Relaxed surfaces of TiRhSi (Pnma)

Miller indices refer to the conventional cell with roughly a = 6.3 Å, b = 3.8 Å, c = 7.2 Å. A slab's termination, or an adsorbate's site, needn't be the most stable one. Unless it was free, the lattice is the bulk crystal's, which may come from another functional.

A (210) slab (16 Rh, 16 Si and 16 Ti atoms), relaxed in r2SCAN:
48
Lattice="7.2222 0 0 0 9.851 0 0 0 23.3415" pbc="T T F"
Si 6.393 2.323 7.351
Si 4.44 7.248 7.351
Ti 4.98 4.687 7.759
Ti 5.853 9.613 7.759
Rh 4.16 1.9 8.026
Rh 6.673 6.825 8.026
Rh 0.42 4.124 8.201
Rh 3.191 9.05 8.201
Ti 1.379 1.391 8.584
Si 2.695 3.688 8.609
Ti 2.232 6.317 8.584
Si 0.917 8.613 8.609
Si 4.396 0.34 9.841
Si 6.437 5.266 9.841
Ti 5.885 2.614 9.973
Ti 4.949 7.54 9.973
Rh 4.107 4.796 10.3
Rh 6.727 9.721 10.3
Rh 3.086 2.179 10.562
Rh 0.525 7.105 10.562
Ti 1.354 4.279 10.963
Ti 2.258 9.205 10.963
Si 0.844 1.645 11.18
Si 2.767 6.571 11.18
Si 4.455 3.28 12.162
Si 6.379 8.206 12.162
Ti 4.965 0.646 12.378
Ti 5.869 5.572 12.378
Rh 6.697 2.746 12.779
Rh 4.136 7.672 12.779
Rh 0.496 0.13 13.041
Rh 3.116 5.055 13.041
Ti 2.274 2.311 13.368
Ti 1.338 7.237 13.368
Si 0.785 4.585 13.501
Si 2.826 9.511 13.501
Si 6.306 1.238 14.733
Si 4.528 6.163 14.733
Ti 4.99 3.534 14.758
Ti 5.843 8.46 14.758
Rh 4.031 0.801 15.14
Rh 6.802 5.727 15.14
Rh 0.549 3.026 15.315
Rh 3.062 7.951 15.315
Ti 1.369 0.238 15.583
Ti 2.242 5.164 15.583
Si 2.782 2.603 15.991
Si 0.829 7.529 15.991

A (210) slab with H2O added as an adsorbate (2 H, 1 O, 16 Rh, 16 Si and 16 Ti atoms), relaxed in r2SCAN with the first 24 atoms held:
51
Lattice="7.2222 0 0 0 9.851 0 0 0 23.3415" pbc="T T F"
Si 6.393 2.323 6.101
Si 4.44 7.248 6.101
Ti 4.98 4.687 6.509
Ti 5.853 9.613 6.509
Rh 4.16 1.9 6.776
Rh 6.673 6.825 6.776
Rh 0.42 4.124 6.951
Rh 3.191 9.05 6.951
Ti 1.379 1.391 7.334
Ti 2.232 6.317 7.334
Si 2.695 3.688 7.359
Si 0.917 8.613 7.359
Si 4.396 0.34 8.591
Si 6.437 5.266 8.591
Ti 5.885 2.614 8.723
Ti 4.949 7.54 8.723
Rh 4.107 4.796 9.05
Rh 6.727 9.721 9.05
Rh 3.086 2.179 9.312
Rh 0.525 7.105 9.312
Ti 1.354 4.279 9.713
Ti 2.258 9.205 9.713
Si 0.844 1.645 9.93
Si 2.767 6.571 9.93
Si 4.451 3.279 10.911
Si 6.374 8.205 10.909
Ti 4.952 0.642 11.131
Ti 5.866 5.576 11.125
Rh 6.697 2.748 11.524
Rh 4.123 7.686 11.527
Rh 0.494 0.128 11.788
Rh 3.116 5.058 11.789
Ti 2.268 2.299 12.118
Ti 1.336 7.245 12.109
Si 0.786 4.588 12.242
Si 2.806 9.521 12.288
Si 6.328 1.236 13.464
Ti 5.004 3.544 13.501
Si 4.516 6.172 13.475
Ti 5.837 8.459 13.489
Rh 4.051 0.805 13.913
Rh 6.787 5.721 13.88
Rh 0.553 3.042 14.064
Rh 3.06 7.959 14.08
Ti 2.237 5.172 14.325
Ti 1.375 0.251 14.472
Si 2.81 2.633 14.719
Si 0.827 7.503 14.724
O 0.736 0.562 16.522
H 7.079 0.181 16.649
H 0.641 1.523 16.618

A (210) slab with NH3 added as an adsorbate (3 H, 1 N, 16 Rh, 16 Si and 16 Ti atoms), relaxed in r2SCAN with the first 24 atoms held:
52
Lattice="7.2222 0 0 0 9.851 0 0 0 23.3415" pbc="T T F"
Si 6.393 2.323 6.101
Si 4.44 7.248 6.101
Ti 4.98 4.687 6.509
Ti 5.853 9.613 6.509
Rh 4.16 1.9 6.776
Rh 6.673 6.825 6.776
Rh 0.42 4.124 6.951
Rh 3.191 9.05 6.951
Ti 1.379 1.391 7.334
Ti 2.232 6.317 7.334
Si 2.695 3.688 7.359
Si 0.917 8.613 7.359
Si 4.396 0.34 8.591
Si 6.437 5.266 8.591
Ti 5.885 2.614 8.723
Ti 4.949 7.54 8.723
Rh 4.107 4.796 9.05
Rh 6.727 9.721 9.05
Rh 3.086 2.179 9.312
Rh 0.525 7.105 9.312
Ti 1.354 4.279 9.713
Ti 2.258 9.205 9.713
Si 0.844 1.645 9.93
Si 2.767 6.571 9.93
Si 4.449 3.279 10.911
Si 6.372 8.205 10.909
Ti 4.952 0.641 11.132
Ti 5.864 5.577 11.124
Rh 6.695 2.746 11.525
Rh 4.121 7.687 11.529
Rh 0.493 0.129 11.787
Rh 3.114 5.059 11.789
Ti 2.265 2.301 12.12
Ti 1.335 7.245 12.106
Si 0.782 4.587 12.243
Si 2.806 9.522 12.29
Si 6.331 1.233 13.468
Ti 5.011 3.546 13.495
Si 4.515 6.173 13.475
Ti 5.838 8.458 13.489
Rh 4.053 0.804 13.918
Rh 6.783 5.718 13.881
Rh 0.556 3.04 14.065
Rh 3.062 7.962 14.085
Ti 2.238 5.171 14.32
Ti 1.376 0.252 14.481
Si 2.82 2.637 14.714
Si 0.831 7.496 14.72
N 0.755 0.493 16.605
H 6.968 0.394 16.655
H 1.002 1.415 16.949
H 1.171 9.643 17.21

A (112) slab (16 Rh, 16 Si and 16 Ti atoms), relaxed in r2SCAN:
48
Lattice="7.3233 0 0 -3.3713 9.7173 0 0 0 23.2624" pbc="T T F"
Si -0.569 7.339 7.398
Si 2.257 4.898 7.474
Rh 0.792 9.337 7.594
Ti 4.298 6.585 7.843
Ti 6.204 1.724 8.017
Rh 1.506 2.788 8.019
Rh 4.327 3.902 8.103
Ti -0.379 4.861 8.328
Si 3.585 1.687 8.447
Si 3.034 8.811 8.373
Rh 1.55 6.85 8.504
Ti -1.791 9.508 8.481
Rh -0.992 7.201 9.788
Si 0.226 2.78 9.945
Si 4.888 5.293 9.943
Ti 0.94 9.284 10.073
Ti 2.336 4.447 10.155
Rh 7.003 0.501 10.328
Rh 2.309 1.63 10.505
Ti 4.983 2.66 10.608
Ti 3.579 7.464 10.665
Si 1.069 6.672 10.879
Rh -0.367 4.758 11.079
Si -1.618 9.109 11.067
Si 5.57 0.608 12.196
Rh 4.319 4.959 12.184
Si 2.883 3.045 12.383
Ti 0.372 2.253 12.598
Ti -1.031 7.057 12.655
Rh 1.643 8.087 12.758
Rh -3.051 9.216 12.934
Ti 1.616 5.271 13.107
Ti 3.012 0.434 13.19
Si -0.936 4.425 13.32
Si 3.726 6.938 13.318
Rh 4.944 2.516 13.474
Ti 5.743 0.21 14.781
Rh 2.402 2.867 14.759
Si 0.367 8.03 14.815
Si 0.918 0.906 14.889
Ti 4.331 4.856 14.934
Rh -0.375 5.816 15.16
Rh 2.446 6.929 15.244
Ti -2.252 7.993 15.245
Ti -0.346 3.133 15.42
Rh 3.16 0.381 15.668
Si 1.695 4.819 15.788
Si 4.521 2.378 15.865

A (112) slab with H2O added as an adsorbate (2 H, 1 O, 16 Rh, 16 Si and 16 Ti atoms), relaxed in r2SCAN with the first 24 atoms held:
51
Lattice="7.3233 0 0 -3.3713 9.7173 0 0 0 23.2624" pbc="T T F"
Si -0.569 7.339 6.148
Si 2.257 4.898 6.224
Rh 0.792 9.337 6.344
Ti 4.298 6.585 6.593
Ti 6.204 1.724 6.767
Rh 1.506 2.788 6.769
Rh 4.327 3.902 6.853
Ti -0.379 4.861 7.078
Si 3.034 8.811 7.123
Si 3.585 1.687 7.197
Ti -1.791 9.508 7.231
Rh 1.55 6.85 7.254
Rh -0.992 7.201 8.538
Si 0.226 2.78 8.695
Si 4.888 5.293 8.693
Ti 0.94 9.284 8.823
Ti 2.336 4.447 8.905
Rh 7.003 0.501 9.078
Rh 2.309 1.63 9.255
Ti 4.983 2.66 9.358
Ti 3.579 7.464 9.415
Si 1.069 6.672 9.629
Rh -0.367 4.758 9.829
Si -1.618 9.109 9.817
Si 5.57 0.612 10.943
Rh 4.319 4.98 10.948
Si 2.883 3.056 11.13
Ti 0.375 2.265 11.338
Ti -1.024 7.054 11.387
Rh 1.649 8.086 11.501
Rh -3.058 9.218 11.67
Ti 3.017 0.449 11.917
Ti 1.621 5.277 11.854
Si -0.939 4.424 12.065
Si 3.747 6.973 12.127
Rh 4.939 2.515 12.223
Ti 5.757 0.176 13.522
Rh 2.399 2.86 13.51
Si 0.359 8.031 13.541
Si 0.916 0.897 13.604
Ti 4.299 4.82 13.662
Rh -0.374 5.813 13.898
Rh 2.382 6.903 13.993
Ti -0.353 3.129 14.154
Ti -2.216 8.022 14.152
Rh 3.145 0.368 14.403
Si 4.523 2.348 14.616
Si 1.676 4.798 14.563
H 3.918 7.029 16.058
O -2.544 7.496 16.183
H -1.903 6.808 16.428

A (112) slab with NH3 added as an adsorbate (3 H, 1 N, 16 Rh, 16 Si and 16 Ti atoms), relaxed in r2SCAN with the first 24 atoms held:
52
Lattice="7.3233 0 0 -3.3713 9.7173 0 0 0 23.2624" pbc="T T F"
Si -0.569 7.339 6.148
Si 2.257 4.898 6.224
Rh 0.792 9.337 6.344
Ti 4.298 6.585 6.593
Ti 6.204 1.724 6.767
Rh 1.506 2.788 6.769
Rh 4.327 3.902 6.853
Ti -0.379 4.861 7.078
Si 3.034 8.811 7.123
Si 3.585 1.687 7.197
Ti -1.791 9.508 7.231
Rh 1.55 6.85 7.254
Rh -0.992 7.201 8.538
Si 0.226 2.78 8.695
Si 4.888 5.293 8.693
Ti 0.94 9.284 8.823
Ti 2.336 4.447 8.905
Rh 7.003 0.501 9.078
Rh 2.309 1.63 9.255
Ti 4.983 2.66 9.358
Ti 3.579 7.464 9.415
Si 1.069 6.672 9.629
Rh -0.367 4.758 9.829
Si -1.618 9.109 9.817
Si 5.569 0.61 10.94
Rh 4.317 4.973 10.943
Si 2.88 3.055 11.133
Ti 0.373 2.26 11.342
Ti -1.022 7.051 11.39
Rh 1.645 8.086 11.507
Rh -3.055 9.212 11.671
Ti 3.017 0.447 11.915
Ti 1.621 5.281 11.856
Si -0.941 4.421 12.064
Si 3.744 6.964 12.11
Rh 4.936 2.512 12.226
Ti 5.755 0.19 13.515
Rh 2.395 2.869 13.512
Si 0.92 0.891 13.608
Si 0.364 8.037 13.56
Ti 4.303 4.829 13.669
Rh -0.396 5.825 13.896
Rh 2.4 6.908 13.991
Ti -0.346 3.127 14.146
Ti -2.238 8 14.152
Rh 3.157 0.385 14.397
Si 4.529 2.36 14.625
Si 1.662 4.809 14.555
N -2.444 7.907 16.339
H 4.214 7.174 16.569
H -2.79 8.784 16.715
H -1.553 7.691 16.776
